Relaxed structures from a DFT study of an adlayer of C6H6 on Mo/N-terminated β-Mo2N(001)

They can include metastable forms and reference structures, such as a clean host or a free molecule. Learned potentials proposed many of the starting structures, and made any amorphous part.

A slab (C18H18Mo72N36), relaxed in rev-vdW-DF2 with the first 72 atoms held:
144
Lattice="12.0037 0 0 -3.0009 9.0027 0 0 0 30" pbc="T T F"
Mo 1.511 1.5 6
Mo 7.512 1.5 6
Mo -1.49 4.501 6
Mo 4.511 4.501 6
Mo 1.51 7.502 6
Mo 7.512 7.502 6
N 0.01 0 6.094
N 6.012 0 6.094
N 3.011 3.001 6.094
N 9.013 3.001 6.094
N 0.01 6.002 6.094
N 6.012 6.002 6.094
Mo 4.511 1.5 6.189
Mo 10.513 1.5 6.189
Mo 1.511 4.501 6.189
Mo 7.512 4.501 6.189
Mo -1.49 7.502 6.189
Mo 4.511 7.502 6.189
Mo 3.011 0 7.997
Mo 9.013 0 7.997
Mo 0.01 3.001 7.997
Mo 6.012 3.001 7.997
Mo 3.011 6.002 7.997
Mo 9.013 6.002 7.997
N 1.511 1.5 8.091
N 7.512 1.5 8.091
N -1.49 4.501 8.091
N 4.511 4.501 8.091
N 1.51 7.502 8.091
N 7.512 7.502 8.091
Mo 0.01 0 8.185
Mo 6.012 0 8.185
Mo 3.011 3.001 8.185
Mo 9.013 3.001 8.185
Mo 0.01 6.002 8.185
Mo 6.012 6.002 8.185
Mo 4.511 1.5 9.993
Mo 10.513 1.5 9.993
Mo 1.511 4.501 9.993
Mo 7.512 4.501 9.993
Mo -1.49 7.502 9.993
Mo 4.511 7.502 9.993
N 3.011 0 10.088
N 9.013 0 10.088
N 0.01 3.001 10.088
N 6.012 3.001 10.088
N 3.011 6.002 10.088
N 9.013 6.002 10.088
Mo 1.511 1.5 10.182
Mo 7.512 1.5 10.182
Mo -1.49 4.501 10.182
Mo 4.511 4.501 10.182
Mo 1.51 7.502 10.182
Mo 7.512 7.502 10.182
Mo 0.01 0 11.99
Mo 6.012 0 11.99
Mo 3.011 3.001 11.99
Mo 9.013 3.001 11.99
Mo 0.01 6.002 11.99
Mo 6.012 6.002 11.99
N 4.511 1.5 12.084
N 10.513 1.5 12.084
N 1.511 4.501 12.084
N 7.512 4.501 12.084
N -1.49 7.502 12.084
N 4.511 7.502 12.084
Mo 3.011 0 12.178
Mo 9.013 0 12.178
Mo 0.01 3.001 12.178
Mo 6.012 3.001 12.178
Mo 3.011 6.002 12.178
Mo 9.013 6.002 12.178
Mo 7.503 1.514 13.918
N -0.007 0.018 14.024
N 3.023 2.995 14.046
N 9.016 3.028 14.034
N 3.006 8.993 14.016
Mo 1.506 1.514 14.121
N 0.008 5.995 14.054
N 6.019 6.006 14.056
Mo -1.48 4.491 14.249
Mo 4.499 4.468 14.172
Mo -1.473 7.5 14.227
Mo 1.529 7.494 14.167
Mo 4.488 7.475 14.249
Mo 7.539 7.5 14.158
Mo 4.539 1.508 14.267
Mo 10.515 1.531 14.259
Mo 1.508 4.491 14.258
Mo 7.506 4.503 14.254
N 7.518 1.513 15.921
Mo 8.98 0.044 15.986
Mo 6.046 2.958 16.004
Mo 3.019 5.98 15.961
Mo 5.978 5.979 16.035
Mo -0.043 8.941 15.97
Mo 0.073 3.01 16.081
Mo 9.017 3.043 16.101
Mo 2.961 3.061 16.134
Mo 9.045 6.081 16.14
Mo 9.025 8.906 16.05
Mo 3.039 8.962 16.078
N 1.527 1.444 16.193
Mo -0.076 6.15 16.189
N 4.51 4.493 16.334
N 1.585 7.475 16.291
N 7.402 7.489 16.285
N -1.467 4.505 16.37
C -2.256 7.572 17.791
C -0.786 7.585 17.78
H -0.307 8.618 17.944
H -2.76 8.572 18.046
C 1.641 3.676 18.144
H 1.606 4.763 18.091
C 8.672 0.527 18.162
C 6.374 2.395 18.167
C 7.292 0.049 18.281
C 6.184 0.927 18.258
C 8.858 1.994 18.267
C 7.751 2.87 18.293
C 0.389 3.001 18.433
C 9.061 6.454 18.433
H -0.526 3.601 18.467
C -0.061 6.535 18.493
C 2.87 3.058 18.571
H 7.903 3.896 18.629
H 4.14 8.024 18.621
H 5.236 0.553 18.652
H 9.795 2.363 18.688
H 5.643 2.995 18.72
H 3.764 3.679 18.653
H 8.008 6.61 18.685
H 6.416 8.92 18.691
H 0.969 6.764 18.78
C 0.409 1.78 19.124
C 2.822 1.841 19.28
C 9.824 5.623 19.335
H 11.466 1.323 19.423
C -0.817 5.686 19.385
C 1.613 1.203 19.551
H 3.747 1.438 19.697
H 9.286 4.97 20.027
H 1.601 0.278 20.131
H -0.271 5.099 20.126

A slab (C18H18Mo72N36), relaxed in rev-vdW-DF2 with the first 72 atoms held:
144
Lattice="12.0037 0 0 -3.0009 9.0027 0 0 0 30" pbc="T T F"
Mo 1.511 1.5 6
Mo 7.512 1.5 6
Mo -1.49 4.501 6
Mo 4.511 4.501 6
Mo 1.51 7.502 6
Mo 7.512 7.502 6
N 0.01 0 6.094
N 6.012 0 6.094
N 3.011 3.001 6.094
N 9.013 3.001 6.094
N 0.01 6.002 6.094
N 6.012 6.002 6.094
Mo 4.511 1.5 6.189
Mo 10.513 1.5 6.189
Mo 1.511 4.501 6.189
Mo 7.512 4.501 6.189
Mo -1.49 7.502 6.189
Mo 4.511 7.502 6.189
Mo 3.011 0 7.997
Mo 9.013 0 7.997
Mo 0.01 3.001 7.997
Mo 6.012 3.001 7.997
Mo 3.011 6.002 7.997
Mo 9.013 6.002 7.997
N 1.511 1.5 8.091
N 7.512 1.5 8.091
N -1.49 4.501 8.091
N 4.511 4.501 8.091
N 1.51 7.502 8.091
N 7.512 7.502 8.091
Mo 0.01 0 8.185
Mo 6.012 0 8.185
Mo 3.011 3.001 8.185
Mo 9.013 3.001 8.185
Mo 0.01 6.002 8.185
Mo 6.012 6.002 8.185
Mo 4.511 1.5 9.993
Mo 10.513 1.5 9.993
Mo 1.511 4.501 9.993
Mo 7.512 4.501 9.993
Mo -1.49 7.502 9.993
Mo 4.511 7.502 9.993
N 3.011 0 10.088
N 9.013 0 10.088
N 0.01 3.001 10.088
N 6.012 3.001 10.088
N 3.011 6.002 10.088
N 9.013 6.002 10.088
Mo 1.511 1.5 10.182
Mo 7.512 1.5 10.182
Mo -1.49 4.501 10.182
Mo 4.511 4.501 10.182
Mo 1.51 7.502 10.182
Mo 7.512 7.502 10.182
Mo 0.01 0 11.99
Mo 6.012 0 11.99
Mo 3.011 3.001 11.99
Mo 9.013 3.001 11.99
Mo 0.01 6.002 11.99
Mo 6.012 6.002 11.99
N 4.511 1.5 12.084
N 10.513 1.5 12.084
N 1.511 4.501 12.084
N 7.512 4.501 12.084
N -1.49 7.502 12.084
N 4.511 7.502 12.084
Mo 3.011 0 12.178
Mo 9.013 0 12.178
Mo 0.01 3.001 12.178
Mo 6.012 3.001 12.178
Mo 3.011 6.002 12.178
Mo 9.013 6.002 12.178
Mo 1.51 1.501 13.913
Mo 7.513 1.5 13.92
N 3.014 3.008 14.046
N 9.016 3.008 14.04
N -2.994 8.995 14.044
N 3.009 8.995 14.041
N 0.01 6.002 14.078
N 6.012 6.001 14.084
Mo 4.478 4.49 14.204
Mo 10.479 4.49 14.203
Mo 1.545 7.511 14.202
Mo 7.549 7.51 14.204
Mo 4.512 1.501 14.265
Mo 10.513 1.501 14.265
Mo 1.532 4.528 14.282
Mo 7.537 4.529 14.279
Mo -1.514 7.474 14.281
Mo 4.489 7.476 14.279
N 1.511 1.502 15.914
N 7.511 1.499 15.922
Mo 2.971 0.037 16.001
Mo 8.976 0.034 16.01
Mo 0.049 2.964 16.009
Mo 6.049 2.965 16.011
Mo 3.016 6.002 16.009
Mo 9.013 6.004 16.013
Mo 3.045 3.042 16.108
Mo 9.039 3.033 16.104
Mo 0.014 6.004 16.075
Mo 6.012 6.002 16.063
Mo 2.981 8.967 16.105
Mo 8.979 8.964 16.105
N -1.479 4.53 16.373
N 4.528 4.537 16.397
N 1.498 7.472 16.378
N 7.497 7.467 16.397
C 2.606 0.495 18.153
C 8.601 0.495 18.167
C 0.429 2.493 18.169
C 6.42 2.495 18.168
H 0.412 5.242 18.248
C 1.201 0.093 18.275
C 7.194 0.097 18.29
C 0.154 1.041 18.265
C 6.145 1.044 18.274
C 2.883 1.94 18.268
C 8.877 1.946 18.273
C 1.838 2.889 18.295
C 7.828 2.893 18.29
H -2.005 8.091 18.648
H 5.184 0.734 18.686
H 11.199 0.73 18.683
H 3.845 2.248 18.678
H 9.839 2.253 18.686
H -0.268 3.125 18.733
H 5.721 3.149 18.707
H 2.058 3.88 18.701
H 8.032 3.897 18.672
H 3.986 8.094 18.667
H 0.306 8.84 18.676
H 6.302 8.844 18.704
H 10.059 4.985 19.017
C 0.042 5.822 19.112
H 1.951 6.774 19.443
C -1.266 5.639 19.57
C 0.931 6.638 19.812
C -1.687 6.287 20.731
C 0.507 7.284 20.975
H 9.294 6.153 21.091
C -0.802 7.112 21.43
H 1.197 7.927 21.524
H -1.134 7.623 22.334

A slab (C18H18Mo72N36), relaxed in rev-vdW-DF2 with the first 72 atoms held:
144
Lattice="12.0037 0 0 -3.0009 9.0027 0 0 0 30" pbc="T T F"
Mo 1.511 1.5 6
Mo 7.512 1.5 6
Mo -1.49 4.501 6
Mo 4.511 4.501 6
Mo 1.51 7.502 6
Mo 7.512 7.502 6
N 0.01 0 6.094
N 6.012 0 6.094
N 3.011 3.001 6.094
N 9.013 3.001 6.094
N 0.01 6.002 6.094
N 6.012 6.002 6.094
Mo 4.511 1.5 6.189
Mo 10.513 1.5 6.189
Mo 1.511 4.501 6.189
Mo 7.512 4.501 6.189
Mo -1.49 7.502 6.189
Mo 4.511 7.502 6.189
Mo 3.011 0 7.997
Mo 9.013 0 7.997
Mo 0.01 3.001 7.997
Mo 6.012 3.001 7.997
Mo 3.011 6.002 7.997
Mo 9.013 6.002 7.997
N 1.511 1.5 8.091
N 7.512 1.5 8.091
N -1.49 4.501 8.091
N 4.511 4.501 8.091
N 1.51 7.502 8.091
N 7.512 7.502 8.091
Mo 0.01 0 8.185
Mo 6.012 0 8.185
Mo 3.011 3.001 8.185
Mo 9.013 3.001 8.185
Mo 0.01 6.002 8.185
Mo 6.012 6.002 8.185
Mo 4.511 1.5 9.993
Mo 10.513 1.5 9.993
Mo 1.511 4.501 9.993
Mo 7.512 4.501 9.993
Mo -1.49 7.502 9.993
Mo 4.511 7.502 9.993
N 3.011 0 10.088
N 9.013 0 10.088
N 0.01 3.001 10.088
N 6.012 3.001 10.088
N 3.011 6.002 10.088
N 9.013 6.002 10.088
Mo 1.511 1.5 10.182
Mo 7.512 1.5 10.182
Mo -1.49 4.501 10.182
Mo 4.511 4.501 10.182
Mo 1.51 7.502 10.182
Mo 7.512 7.502 10.182
Mo 0.01 0 11.99
Mo 6.012 0 11.99
Mo 3.011 3.001 11.99
Mo 9.013 3.001 11.99
Mo 0.01 6.002 11.99
Mo 6.012 6.002 11.99
N 4.511 1.5 12.084
N 10.513 1.5 12.084
N 1.511 4.501 12.084
N 7.512 4.501 12.084
N -1.49 7.502 12.084
N 4.511 7.502 12.084
Mo 3.011 0 12.178
Mo 9.013 0 12.178
Mo 0.01 3.001 12.178
Mo 6.012 3.001 12.178
Mo 3.011 6.002 12.178
Mo 9.013 6.002 12.178
N 6.006 0.005 14.025
N 11.99 0.019 14.007
N 0.016 5.994 14.037
N 6.027 5.988 14.04
Mo 1.514 7.497 14.026
Mo 1.477 1.534 14.132
N 3.015 3.003 14.051
N 9.015 3.012 14.067
Mo 7.51 7.512 14.094
Mo 7.47 1.498 14.172
Mo 10.546 1.541 14.249
Mo -1.426 4.492 14.213
Mo 4.534 4.469 14.192
Mo -1.464 7.507 14.206
Mo 4.485 7.495 14.21
Mo 4.558 1.543 14.261
Mo 7.456 4.45 14.26
Mo 1.472 4.461 14.272
Mo -0.04 8.927 15.94
Mo 6.027 3.02 16.009
Mo 9.008 3.003 16.048
Mo 3.053 6.094 15.968
Mo -2.9 8.917 16.025
Mo 0.061 2.998 16.072
Mo 2.979 3.051 16.129
Mo -0.138 6.075 16.15
Mo 5.894 6.061 16.062
Mo 9.048 6.057 16.107
N 1.513 7.503 16.087
Mo 5.969 8.938 16.084
Mo 3.143 8.965 16.128
N 1.542 1.471 16.215
N 7.503 7.491 16.166
N 7.521 1.563 16.303
N 10.503 4.441 16.347
N 4.502 4.489 16.326
C -0.765 7.536 17.747
C -2.236 7.542 17.755
C 5.235 7.519 17.812
C 3.763 7.556 17.813
H -0.262 8.555 17.918
H 3.239 6.56 18.008
H -2.737 8.539 18.023
H 1.761 4.728 18.118
H 5.72 6.522 18.103
C 1.766 3.648 18.244
H -0.42 3.594 18.43
C 9.063 6.414 18.367
C -0.065 6.459 18.446
C 3.083 8.702 18.411
C 5.956 8.668 18.357
C 0.501 3 18.481
C 2.972 2.982 18.624
H 8.011 6.568 18.621
H 6.999 8.508 18.641
H 3.906 3.545 18.678
H 0.972 6.655 18.735
H 2.035 8.578 18.693
C 6.863 0.678 19.132
C 8.228 0.667 19.101
C 0.469 1.772 19.145
C 2.888 1.732 19.278
C -0.837 5.615 19.333
C 9.805 5.557 19.263
H 11.504 1.334 19.401
C 1.658 1.145 19.558
H 3.808 1.259 19.631
H 8.798 1.43 19.638
H 6.332 1.453 19.692
H 9.243 4.893 19.925
H 1.616 0.203 20.109
H -0.303 5.024 20.078

A slab (C18H18Mo72N36), relaxed in rev-vdW-DF2 with the first 72 atoms held:
144
Lattice="12.0037 0 0 -3.0009 9.0027 0 0 0 30" pbc="T T F"
Mo 1.511 1.5 6
Mo 7.512 1.5 6
Mo -1.49 4.501 6
Mo 4.511 4.501 6
Mo 1.51 7.502 6
Mo 7.512 7.502 6
N 0.01 0 6.094
N 6.012 0 6.094
N 3.011 3.001 6.094
N 9.013 3.001 6.094
N 0.01 6.002 6.094
N 6.012 6.002 6.094
Mo 4.511 1.5 6.189
Mo 10.513 1.5 6.189
Mo 1.511 4.501 6.189
Mo 7.512 4.501 6.189
Mo -1.49 7.502 6.189
Mo 4.511 7.502 6.189
Mo 3.011 0 7.997
Mo 9.013 0 7.997
Mo 0.01 3.001 7.997
Mo 6.012 3.001 7.997
Mo 3.011 6.002 7.997
Mo 9.013 6.002 7.997
N 1.511 1.5 8.091
N 7.512 1.5 8.091
N -1.49 4.501 8.091
N 4.511 4.501 8.091
N 1.51 7.502 8.091
N 7.512 7.502 8.091
Mo 0.01 0 8.185
Mo 6.012 0 8.185
Mo 3.011 3.001 8.185
Mo 9.013 3.001 8.185
Mo 0.01 6.002 8.185
Mo 6.012 6.002 8.185
Mo 4.511 1.5 9.993
Mo 10.513 1.5 9.993
Mo 1.511 4.501 9.993
Mo 7.512 4.501 9.993
Mo -1.49 7.502 9.993
Mo 4.511 7.502 9.993
N 3.011 0 10.088
N 9.013 0 10.088
N 0.01 3.001 10.088
N 6.012 3.001 10.088
N 3.011 6.002 10.088
N 9.013 6.002 10.088
Mo 1.511 1.5 10.182
Mo 7.512 1.5 10.182
Mo -1.49 4.501 10.182
Mo 4.511 4.501 10.182
Mo 1.51 7.502 10.182
Mo 7.512 7.502 10.182
Mo 0.01 0 11.99
Mo 6.012 0 11.99
Mo 3.011 3.001 11.99
Mo 9.013 3.001 11.99
Mo 0.01 6.002 11.99
Mo 6.012 6.002 11.99
N 4.511 1.5 12.084
N 10.513 1.5 12.084
N 1.511 4.501 12.084
N 7.512 4.501 12.084
N -1.49 7.502 12.084
N 4.511 7.502 12.084
Mo 3.011 0 12.178
Mo 9.013 0 12.178
Mo 0.01 3.001 12.178
Mo 6.012 3.001 12.178
Mo 3.011 6.002 12.178
Mo 9.013 6.002 12.178
Mo 1.512 7.506 13.915
N 6.011 0.011 14.032
N 0.01 5.984 14.03
N 6.009 6.01 14.022
Mo 7.515 7.51 14.026
N -2.977 9 14.023
N 3.01 2.998 14.055
N 9.008 3.004 14.099
Mo 1.47 1.487 14.174
Mo 7.499 1.481 14.212
Mo 10.49 1.478 14.23
Mo -1.46 4.502 14.198
Mo 4.532 4.517 14.151
Mo -1.482 7.501 14.239
Mo 4.505 1.492 14.275
Mo 1.519 4.516 14.259
Mo 7.498 4.496 14.285
Mo 4.536 7.508 14.26
N 1.526 7.518 15.917
Mo 9.105 0.026 15.988
Mo 2.967 2.995 16.031
Mo 6.018 3.037 16.027
Mo 2.967 6.038 15.993
Mo 8.934 5.959 15.989
Mo 0.069 8.981 15.994
Mo -0.011 0.075 16.122
Mo -0.041 2.946 16.116
Mo 5.951 5.929 16.096
Mo -0.03 6.035 16.094
N 7.503 7.458 16.074
Mo 3.089 8.988 16.098
Mo 9.071 2.97 16.155
N 1.548 1.492 16.312
N 7.544 1.49 16.332
N -1.479 4.542 16.311
N 4.408 4.466 16.27
C 10.664 0.626 17.84
C 10.624 2.079 17.846
H 9.67 0.104 18.033
H 9.652 2.458 18.176
C 8.293 5.621 18.171
C 0.98 6.219 18.245
C 2.452 6.36 18.161
C 0.675 8.711 18.16
C 6.229 3.541 18.261
C 0.139 7.363 18.275
C 2.985 7.716 18.285
C 2.143 8.856 18.259
C -0.243 2.844 18.361
C 5.904 4.968 18.431
C 6.867 5.957 18.384
C 8.82 8.98 18.43
C 8.585 4.24 18.547
H 3.095 0.5 18.638
C 7.619 3.259 18.588
H -0.892 7.248 18.619
H 4.011 7.832 18.643
H 5.531 0.78 18.691
H 5.503 2.861 18.727
H -0.478 3.863 18.677
H 4.895 5.233 18.749
H 0.605 5.302 18.7
H 3.004 5.587 18.708
H 8.995 6.311 18.658
H 6.597 6.965 18.708
H 8.703 7.947 18.738
H 7.865 2.261 18.966
H 9.568 4.06 18.979
C 0.736 0.776 19.214
C 0.732 2.137 19.164
H 1.436 2.719 19.766
H 1.433 0.251 19.868

A slab (C24H24Mo72N36), relaxed in rev-vdW-DF2 with the first 72 atoms held:
156
Lattice="12.0037 0 0 -3.0009 9.0027 0 0 0 30" pbc="T T F"
Mo 1.511 1.5 6
Mo 7.512 1.5 6
Mo -1.49 4.501 6
Mo 4.511 4.501 6
Mo 1.51 7.502 6
Mo 7.512 7.502 6
N 0.01 0 6.094
N 6.012 0 6.094
N 3.011 3.001 6.094
N 9.013 3.001 6.094
N 0.01 6.002 6.094
N 6.012 6.002 6.094
Mo 4.511 1.5 6.189
Mo 10.513 1.5 6.189
Mo 1.511 4.501 6.189
Mo 7.512 4.501 6.189
Mo -1.49 7.502 6.189
Mo 4.511 7.502 6.189
Mo 3.011 0 7.997
Mo 9.013 0 7.997
Mo 0.01 3.001 7.997
Mo 6.012 3.001 7.997
Mo 3.011 6.002 7.997
Mo 9.013 6.002 7.997
N 1.511 1.5 8.091
N 7.512 1.5 8.091
N -1.49 4.501 8.091
N 4.511 4.501 8.091
N 1.51 7.502 8.091
N 7.512 7.502 8.091
Mo 0.01 0 8.185
Mo 6.012 0 8.185
Mo 3.011 3.001 8.185
Mo 9.013 3.001 8.185
Mo 0.01 6.002 8.185
Mo 6.012 6.002 8.185
Mo 4.511 1.5 9.993
Mo 10.513 1.5 9.993
Mo 1.511 4.501 9.993
Mo 7.512 4.501 9.993
Mo -1.49 7.502 9.993
Mo 4.511 7.502 9.993
N 3.011 0 10.088
N 9.013 0 10.088
N 0.01 3.001 10.088
N 6.012 3.001 10.088
N 3.011 6.002 10.088
N 9.013 6.002 10.088
Mo 1.511 1.5 10.182
Mo 7.512 1.5 10.182
Mo -1.49 4.501 10.182
Mo 4.511 4.501 10.182
Mo 1.51 7.502 10.182
Mo 7.512 7.502 10.182
Mo 0.01 0 11.99
Mo 6.012 0 11.99
Mo 3.011 3.001 11.99
Mo 9.013 3.001 11.99
Mo 0.01 6.002 11.99
Mo 6.012 6.002 11.99
N 4.511 1.5 12.084
N 10.513 1.5 12.084
N 1.511 4.501 12.084
N 7.512 4.501 12.084
N -1.49 7.502 12.084
N 4.511 7.502 12.084
Mo 3.011 0 12.178
Mo 9.013 0 12.178
Mo 0.01 3.001 12.178
Mo 6.012 3.001 12.178
Mo 3.011 6.002 12.178
Mo 9.013 6.002 12.178
Mo 1.51 1.5 13.916
Mo 7.512 1.5 13.916
N 3.014 3.008 14.041
N 9.015 3.008 14.041
N -2.994 8.996 14.041
N 3.008 8.996 14.041
N 0.01 6.002 14.078
N 6.012 6.002 14.078
Mo 4.475 4.494 14.203
Mo 10.477 4.494 14.203
Mo 1.544 7.515 14.205
Mo 7.546 7.515 14.205
Mo 4.51 1.5 14.265
Mo 10.512 1.5 14.265
Mo 1.535 4.53 14.279
Mo 7.537 4.53 14.279
Mo -1.513 7.475 14.281
Mo 4.489 7.475 14.281
N 1.511 1.502 15.919
N 7.513 1.502 15.919
Mo 2.974 0.038 16.01
Mo 8.975 0.038 16.01
Mo 0.048 2.966 16.002
Mo 6.05 2.966 16.002
Mo 3.008 6 16.009
Mo 9.01 6 16.009
Mo 3.038 3.041 16.105
Mo 9.04 3.041 16.105
Mo 0.01 6 16.074
Mo 6.011 6 16.074
Mo 2.987 8.966 16.106
Mo 8.989 8.966 16.106
N -1.477 4.532 16.379
N 4.525 4.532 16.379
N 1.5 7.473 16.378
N 7.501 7.473 16.378
C 2.598 0.522 18.171
C 8.6 0.522 18.171
C 0.409 2.505 18.155
C 6.41 2.505 18.155
H -0.37 6.75 18.239
H 5.632 6.75 18.239
C 1.191 0.117 18.297
C 7.193 0.117 18.297
C 0.139 1.058 18.268
C 6.14 1.058 18.268
C 2.865 1.976 18.271
C 8.867 1.976 18.271
C 1.81 2.916 18.283
C 7.811 2.916 18.283
H 5.178 0.748 18.679
H 11.179 0.748 18.679
H 3.823 2.291 18.689
H 9.825 2.291 18.689
H -0.299 3.157 18.677
H 5.703 3.157 18.677
H 2.002 3.924 18.657
H 8.004 3.924 18.657
H -2.016 8.126 18.702
H 3.986 8.126 18.702
H 0.295 8.896 18.737
H 6.297 8.896 18.737
C -0.053 6.177 19.13
C 5.949 6.177 19.129
H 1.906 7.083 19.197
H 7.908 7.082 19.197
H 4.059 5.149 19.293
H 10.061 5.149 19.293
C 1.205 6.407 19.693
C 7.206 6.406 19.693
C -0.966 5.326 19.752
C 5.036 5.326 19.751
C -0.618 4.694 20.947
C 5.383 4.693 20.946
C 1.548 5.776 20.89
C 7.55 5.775 20.89
H 2.528 5.955 21.338
H 8.529 5.953 21.338
H -1.326 4.017 21.431
H 4.675 4.017 21.43
C 0.638 4.918 21.514
C 6.639 4.918 21.513
H 0.91 4.421 22.446
H 6.911 4.42 22.446

A slab (C24H24Mo72N36), relaxed in rev-vdW-DF2 with the first 72 atoms held:
156
Lattice="12.0037 0 0 -3.0009 9.0027 0 0 0 30" pbc="T T F"
Mo 1.511 1.5 6
Mo 7.512 1.5 6
Mo -1.49 4.501 6
Mo 4.511 4.501 6
Mo 1.51 7.502 6
Mo 7.512 7.502 6
N 0.01 0 6.094
N 6.012 0 6.094
N 3.011 3.001 6.094
N 9.013 3.001 6.094
N 0.01 6.002 6.094
N 6.012 6.002 6.094
Mo 4.511 1.5 6.189
Mo 10.513 1.5 6.189
Mo 1.511 4.501 6.189
Mo 7.512 4.501 6.189
Mo -1.49 7.502 6.189
Mo 4.511 7.502 6.189
Mo 3.011 0 7.997
Mo 9.013 0 7.997
Mo 0.01 3.001 7.997
Mo 6.012 3.001 7.997
Mo 3.011 6.002 7.997
Mo 9.013 6.002 7.997
N 1.511 1.5 8.091
N 7.512 1.5 8.091
N -1.49 4.501 8.091
N 4.511 4.501 8.091
N 1.51 7.502 8.091
N 7.512 7.502 8.091
Mo 0.01 0 8.185
Mo 6.012 0 8.185
Mo 3.011 3.001 8.185
Mo 9.013 3.001 8.185
Mo 0.01 6.002 8.185
Mo 6.012 6.002 8.185
Mo 4.511 1.5 9.993
Mo 10.513 1.5 9.993
Mo 1.511 4.501 9.993
Mo 7.512 4.501 9.993
Mo -1.49 7.502 9.993
Mo 4.511 7.502 9.993
N 3.011 0 10.088
N 9.013 0 10.088
N 0.01 3.001 10.088
N 6.012 3.001 10.088
N 3.011 6.002 10.088
N 9.013 6.002 10.088
Mo 1.511 1.5 10.182
Mo 7.512 1.5 10.182
Mo -1.49 4.501 10.182
Mo 4.511 4.501 10.182
Mo 1.51 7.502 10.182
Mo 7.512 7.502 10.182
Mo 0.01 0 11.99
Mo 6.012 0 11.99
Mo 3.011 3.001 11.99
Mo 9.013 3.001 11.99
Mo 0.01 6.002 11.99
Mo 6.012 6.002 11.99
N 4.511 1.5 12.084
N 10.513 1.5 12.084
N 1.511 4.501 12.084
N 7.512 4.501 12.084
N -1.49 7.502 12.084
N 4.511 7.502 12.084
Mo 3.011 0 12.178
Mo 9.013 0 12.178
Mo 0.01 3.001 12.178
Mo 6.012 3.001 12.178
Mo 3.011 6.002 12.178
Mo 9.013 6.002 12.178
Mo 1.511 1.5 13.916
Mo 7.512 1.5 13.916
N 3.014 3.008 14.041
N 9.016 3.008 14.041
N -2.994 8.997 14.041
N 3.008 8.996 14.041
N 0.01 6.002 14.078
N 6.012 6.002 14.078
Mo 4.475 4.494 14.204
Mo 10.477 4.494 14.203
Mo 1.545 7.515 14.204
Mo 7.546 7.515 14.204
Mo 4.511 1.5 14.266
Mo 10.512 1.5 14.266
Mo 1.535 4.53 14.279
Mo 7.537 4.53 14.279
Mo -1.512 7.475 14.281
Mo 4.489 7.475 14.281
N 1.512 1.502 15.919
N 7.514 1.503 15.919
Mo 2.974 0.038 16.01
Mo 8.976 0.038 16.01
Mo 0.049 2.966 16.002
Mo 6.05 2.967 16.002
Mo 3.009 6 16.009
Mo 9.011 6 16.009
Mo 3.039 3.041 16.105
Mo 9.04 3.042 16.105
Mo 0.011 6 16.074
Mo 6.013 6 16.073
Mo 2.988 8.966 16.106
Mo 8.99 8.966 16.106
N -1.476 4.533 16.38
N 4.525 4.533 16.381
N 1.5 7.474 16.377
N 7.502 7.474 16.377
C 2.601 0.522 18.17
C 8.602 0.525 18.17
C 0.409 2.502 18.154
C 6.41 2.504 18.155
H -0.342 6.753 18.243
C 1.195 0.115 18.296
C 7.196 0.117 18.296
C 0.141 1.055 18.268
C 6.141 1.056 18.268
C 2.866 1.977 18.271
C 8.867 1.979 18.272
C 1.81 2.915 18.283
C 7.809 2.918 18.285
H 5.636 6.735 18.25
H 5.179 0.745 18.679
H 11.182 0.745 18.679
H 3.824 2.292 18.689
H 9.824 2.295 18.69
H -0.299 3.153 18.677
H 5.701 3.154 18.677
H 2.001 3.924 18.657
H 8 3.926 18.66
H -2.01 8.123 18.701
H 3.992 8.125 18.701
H 0.299 8.897 18.736
H 6.299 8.899 18.736
C -0.02 6.179 19.131
C 5.987 6.184 19.142
H 1.938 7.09 19.192
H 7.922 7.141 19.157
H 10.098 5.146 19.301
H 4.129 5.107 19.359
C 1.24 6.411 19.69
C 7.249 6.455 19.677
C -0.928 5.325 19.756
C 5.11 5.317 19.794
C -0.574 4.692 20.948
C 1.59 5.78 20.884
C 7.633 5.852 20.876
C 5.499 4.711 20.991
H 2.571 5.961 21.329
H 8.616 6.064 21.301
H -1.278 4.013 21.435
H 4.82 4.022 21.498
C 0.684 4.919 21.511
C 6.759 4.979 21.53
H 0.962 4.422 22.442
H 7.063 4.504 22.464
